Relaxed surfaces of TiTa4S10 (C2/m)

Miller indices refer to the conventional cell with roughly a = 5.8 Å, b = 16.9 Å, c = 5.9 Å, beta = 90.2°. A slab's termination, or an adsorbate's site, needn't be the most stable one. Unless it was free, the lattice is the bulk crystal's, which may come from another functional.

A (001) slab (20 S, 8 Ta and 2 Ti atoms), relaxed in r2SCAN+rVV10:
30
Lattice="5.8455 0 0 -2.9227 8.4267 0 0 0 23.8722" pbc="T T F"
S 3.889 3.37 7.439
S 0.966 5.057 7.439
S 3.922 0 7.485
S 0.964 1.674 7.5
S -1.959 6.753 7.5
Ti 0.021 0 8.975
Ta 2.93 1.677 8.973
Ta -0.028 3.413 8.971
Ta 2.895 5.014 8.971
Ta 0.007 6.75 8.973
S 1.928 0 10.466
S 4.876 1.673 10.451
S 1.935 3.366 10.491
S -0.988 5.061 10.491
S 1.953 6.753 10.451
S 3.9 0 13.406
S 0.952 1.673 13.421
S 3.893 3.366 13.381
S 0.97 5.061 13.381
S -1.971 6.753 13.421
Ti 5.807 0 14.897
Ta 2.898 1.677 14.899
Ta 0.01 3.413 14.901
Ta 2.933 5.014 14.901
Ta -0.025 6.75 14.899
S 1.905 0 16.388
S 4.864 1.674 16.372
S 1.939 3.37 16.433
S -0.984 5.057 16.433
S 1.941 6.753 16.372

A (15-1) slab (50 S, 20 Ta and 5 Ti atoms), relaxed in r2SCAN+rVV10:
75
Lattice="8.3037 0 0 -1.9523 13.3934 0 0 0 25.8478" pbc="T T F"
S 4.276 9.695 6.935
S 2.11 1.63 7.02
S 2.256 12.38 6.972
S 0.002 4.26 7.091
S 6.232 6.935 7.059
S 6.695 0.882 7.901
Ta 4.241 1.176 7.932
S 4.604 3.569 7.912
S 2.529 6.24 7.892
Ti 0.106 6.495 7.884
S 0.491 8.887 7.861
Ta 6.399 9.1 7.907
S -1.507 11.567 7.877
Ta 4.384 11.848 7.922
Ta 2.133 3.863 7.951
S -0.233 6.235 10.112
S 3.898 0.886 10.162
S 1.823 3.555 10.186
S 5.978 8.849 10.155
S 3.989 11.577 10.16
Ta 0.181 8.744 10.441
Ta 6.555 11.282 10.442
S 0.512 0.328 10.527
Ta 6.466 0.644 10.496
S 6.683 3.03 10.523
Ti 4.338 3.373 10.512
S 4.617 5.701 10.529
Ta 2.216 6.113 10.473
S 2.62 8.472 10.452
S 0.651 11.117 10.468
S 3.828 2.939 12.734
S -0.331 8.279 12.742
S 5.936 10.982 12.73
S 5.882 0.239 12.761
S 1.757 5.603 12.765
Ta 2.104 8.019 12.833
Ti 0 0 12.924
Ta 0.049 10.732 12.857
Ta 6.302 2.661 12.991
Ta 4.248 5.375 13.015
S 0.415 2.411 13.118
S 6.683 5.114 13.106
S 4.595 7.791 13.083
S 2.523 10.454 13.114
S 0.469 13.154 13.087
S 1.735 7.692 15.318
Ti 2.013 10.02 15.335
S -0.332 10.363 15.324
S 5.84 13.066 15.321
Ta -0.204 2.112 15.406
S 5.7 2.276 15.38
Ta 6.17 4.649 15.407
S 3.731 4.922 15.396
Ta 4.135 7.28 15.374
Ta -0.114 12.749 15.352
S 2.363 1.817 15.688
S 0.374 4.544 15.693
S 6.585 7.158 15.736
S 4.528 9.838 15.662
S 2.454 12.507 15.686
Ta 1.967 1.546 17.925
Ta -0.047 4.294 17.941
Ta 4.218 9.53 17.896
S 1.747 9.825 17.936
Ta 2.111 12.217 17.916
S -0.344 12.512 17.946
S 7.858 1.826 17.971
S 5.861 4.507 17.987
Ti 6.245 6.898 17.964
S 3.823 7.154 17.956
S 0.12 6.458 18.789
S 6.35 9.133 18.757
S 4.241 11.763 18.827
S 4.096 1.013 18.876
S 2.075 3.699 18.913

A (201) slab (50 S, 20 Ta and 5 Ti atoms), relaxed in r2SCAN+rVV10:
75
Lattice="10.7073 0 0 -2.5564 10.3977 0 0 0 25.8298" pbc="T T F"
S 4.296 0.031 6.965
S 1.649 2.104 6.998
S -0.995 4.179 6.965
S 6.997 6.186 7.069
S 4.337 8.272 7.069
Ta 6.499 0.011 7.917
S 8.887 0.389 7.884
Ta 3.851 2.165 7.921
S 6.267 2.488 7.88
Ta 1.183 4.256 7.921
S 3.601 4.594 7.877
Ta -1.541 6.314 7.917
S 0.92 6.68 7.88
Ti 6.561 8.37 7.887
S -1.744 8.723 7.884
S 3.563 1.81 10.149
S 0.907 3.892 10.149
S 6.301 8.038 10.119
S 8.928 5.939 10.167
S 3.636 10.088 10.167
Ta 8.7 0.128 10.468
S 0.377 0.48 10.515
Ta 6.099 2.213 10.473
S 8.465 2.555 10.482
Ti 3.388 4.322 10.46
S 5.738 4.604 10.486
Ta 0.693 6.451 10.473
S 3.101 6.671 10.486
Ta -1.952 8.479 10.468
S 0.46 8.831 10.482
S 2.984 3.806 12.709
S 8.357 7.97 12.742
S 5.744 10.018 12.742
S 5.616 1.678 12.752
S 0.289 5.855 12.752
Ti 0 0 12.915
Ta 8.044 2.087 12.915
Ta 5.425 4.141 12.915
Ta 2.726 6.257 12.915
Ta 0.106 8.31 12.915
S 2.407 0.38 13.088
S -0.206 2.428 13.088
S 7.862 4.543 13.078
S 5.167 6.592 13.121
S 2.534 8.719 13.078
S 7.691 1.567 15.348
S 5.05 3.726 15.344
S 2.413 5.794 15.344
S -0.315 7.842 15.348
S 7.774 9.917 15.315
Ta 10.103 1.919 15.361
Ta 7.458 3.947 15.357
Ti 4.763 6.075 15.37
Ta 2.052 8.185 15.357
Ta -0.549 10.269 15.361
S 4.515 0.31 15.663
S 1.85 2.36 15.711
S -0.777 4.459 15.663
S 7.244 6.506 15.681
S 4.588 8.587 15.681
S 9.895 1.675 17.945
Ti 1.59 2.028 17.943
S 7.231 3.717 17.95
Ta 9.692 4.084 17.913
Ta 6.968 6.141 17.908
S 1.884 7.909 17.95
Ta 4.3 8.233 17.908
S -0.736 10.008 17.945
Ta 1.652 10.387 17.913
S 4.55 5.804 17.952
S 3.814 2.126 18.761
S 1.153 4.211 18.761
S 6.501 8.294 18.832
S 9.146 6.219 18.865
S 3.855 10.366 18.865

A (20-1) slab (50 S, 20 Ta and 5 Ti atoms), relaxed in r2SCAN+rVV10:
75
Lattice="10.6976 0 0 2.5782 10.3822 0 0 0 28.4979" pbc="T T F"
S 1.58 0.721 7.45
S 4.135 2.929 7.463
S 6.822 4.955 7.476
S 9.437 7.075 7.463
S 12.195 9.022 7.45
Ta 2.764 1.849 9.108
Ta 10.815 8.146 9.108
Ti 2.71 10.214 9.099
Ta 5.44 3.974 9.151
Ta 8.108 6.061 9.151
S 4.071 0.251 10.129
S 6.708 2.355 10.142
S 9.374 4.44 10.142
S 12.051 6.492 10.129
S 3.964 8.611 10.126
S 0.797 1.697 10.498
S 3.434 3.78 10.524
S 6.102 5.876 10.524
S 8.78 7.961 10.524
S 11.437 10.018 10.498
Ta 4.781 1.991 11.848
Ti 7.494 4.097 11.822
Ta 10.191 6.222 11.848
Ta 2.132 8.266 11.821
Ta 4.74 10.305 11.821
S 6.189 0.273 12.731
S 8.819 2.403 12.736
S 11.519 4.441 12.731
S 3.465 6.552 12.749
S 6.082 8.598 12.749
S 5.542 3.88 13.145
S 8.175 5.938 13.145
S 2.821 1.817 13.206
S 10.832 8.082 13.206
S 2.786 10.116 13.218
Ta 4.257 0.058 14.249
Ta 6.879 2.109 14.249
Ta 9.571 4.214 14.249
Ta 12.194 6.265 14.249
Ti 4.166 8.353 14.249
S 2.932 4.506 15.292
S 5.545 6.589 15.28
S 8.196 8.623 15.292
S 8.276 0.385 15.353
S 10.908 2.443 15.353
S 2.249 8.107 15.749
S 4.866 10.153 15.749
S 4.932 1.881 15.767
S 7.632 3.92 15.761
S 10.261 6.049 15.767
Ta 6.259 0.101 16.65
Ta 11.669 4.332 16.65
Ti 8.957 2.226 16.676
Ta 3.591 6.4 16.677
Ta 6.199 8.439 16.677
S 10.348 0.447 17.974
S 2.319 2.543 17.974
S 4.956 4.626 18
S 7.592 6.687 18
S 10.249 8.744 17.974
S 7.077 1.883 18.355
S 9.743 3.968 18.355
S 1.682 6.072 18.369
S 4.367 8.094 18.372
S 6.978 10.213 18.369
Ta 8.342 0.262 19.347
Ta 11.011 2.349 19.347
Ta 2.989 4.474 19.39
Ti 5.621 6.491 19.399
Ta 8.214 8.559 19.39
S 9.628 1.367 21.022
S 1.618 3.394 21.035
S 4.172 5.602 21.048
S 6.834 7.683 21.048
S 9.592 9.63 21.035
